Relaxed crystal structures

CoPd5Si2 (Pmc21), relaxed in r2SCAN:
{"group": "Pmc2_1", "cell": {"a": 7.463, "b": 5.309, "c": 5.699}, "sites": [["Pd", "4c", 0.1929, 0.07, 0.181], ["Pd", "4c", 0.2921, 0.4363, 0.8237], ["Pd", "2b", 0.5, 0.8443, -0.0006], ["Co", "2a", 0, 0.6696, 0.9969], ["Si", "2a", 0, 0.2378, 0.8924], ["Si", "2b", 0.5, 0.2746, 0.102]]}

CoPd5SiB (Pmc21), relaxed in r2SCAN:
{"group": "Pmc2_1", "cell": {"a": 7.439, "b": 5.109, "c": 5.563}, "sites": [["Pd", "4c", 0.1791, 0.0679, 0.175], ["Pd", "4c", 0.2835, 0.4323, 0.8288], ["Pd", "2b", 0.5, 0.8466, 1.0078], ["Co", "2a", 0, 0.623, 0.0367], ["B", "2a", 0, 0.2172, 0.8901], ["Si", "2b", 0.5, 0.2889, 0.1084]]}

CoPd5Ge2Si (Amm2), relaxed in r2SCAN:
{"group": "Amm2", "cell": {"a": 3.416, "b": 11.408, "c": 6.671}, "sites": [["Pd", "2a", 0, 0, 0.26], ["Pd", "4d", 0, 0.126, 0.8588], ["Co", "2b", 0.5, 0, 0.6127], ["Pd", "4e", 0.5, 0.3019, 0.681], ["Si", "2b", 0.5, 0, 0.9942], ["Ge", "4d", 0, 0.3332, 0.992]]}

CoPd5Si2 (P21/m), relaxed in r2SCAN:
{"group": "P2_1/m", "cell": {"a": 5.744, "b": 7.433, "c": 5.307, "beta": 90.13}, "sites": [["Pd", "4f", 0.1719, 0.0481, 0.3136], ["Pd", "4f", 0.6882, 0.0526, 0.1726], ["Pd", "2e", 0.4999, 0.25, 0.5905], ["Co", "2e", 1.0002, 0.25, 0.9103], ["Si", "2e", 0.8956, 0.25, 0.4812], ["Si", "2e", 0.3944, 0.25, 0.0244]]}

CoPd5Si2 (Pmn21), relaxed in r2SCAN:
{"group": "Pmn2_1", "cell": {"a": 7.451, "b": 5.759, "c": 5.302}, "sites": [["Pd", "4b", 0.1975, 0.9302, 0.314], ["Pd", "4b", 0.2004, 0.4274, 0.1731], ["Pd", "2a", 0, 0.2559, 0.5912], ["Co", "2a", 0, 0.7443, 0.9098], ["Si", "2a", 0, 0.6465, 0.473], ["Si", "2a", 0, 0.1414, 0.0186]]}

CoPd5Si2 (P-1), relaxed in r2SCAN:
{"group": "P-1", "cell": {"a": 6.003, "b": 7.484, "c": 5.043, "alpha": 89.4, "beta": 90.68, "gamma": 89.75}, "sites": [["Co", "2i", 0.1664, 0.0453, 0.3315], ["Pd", "2i", 0.1763, 0.4416, 0.3381], ["Pd", "2i", 0.6881, 0.0472, 0.157], ["Pd", "2i", 0.6769, 0.4472, 0.1653], ["Pd", "2i", 0.011, 0.2469, 0.9014], ["Pd", "2i", 0.5123, 0.2394, 0.5978], ["Si", "2i", 0.8891, 0.2464, 0.455], ["Si", "2i", 0.3885, 0.2471, 0.0568]]}

CoPd5Si2 (P-4), relaxed in r2SCAN:
{"group": "P-4", "cell": {"a": 9.752, "c": 4.713}, "sites": [["Co", "4h", 0.0747, 0.0937, 0.2315], ["Pd", "4h", 0.5884, 0.6079, 0.7418], ["Pd", "4h", 0.3624, 0.0174, 0.969], ["Pd", "4h", 0.8626, 0.5284, 0.4992], ["Pd", "4h", 0.1625, 0.1982, 0.7429], ["Pd", "4h", 0.6915, 0.7286, 0.2378], ["Si", "4h", 0.2873, 0.0378, 0.4771], ["Si", "4h", 0.7831, 0.5281, 0.9968]]}
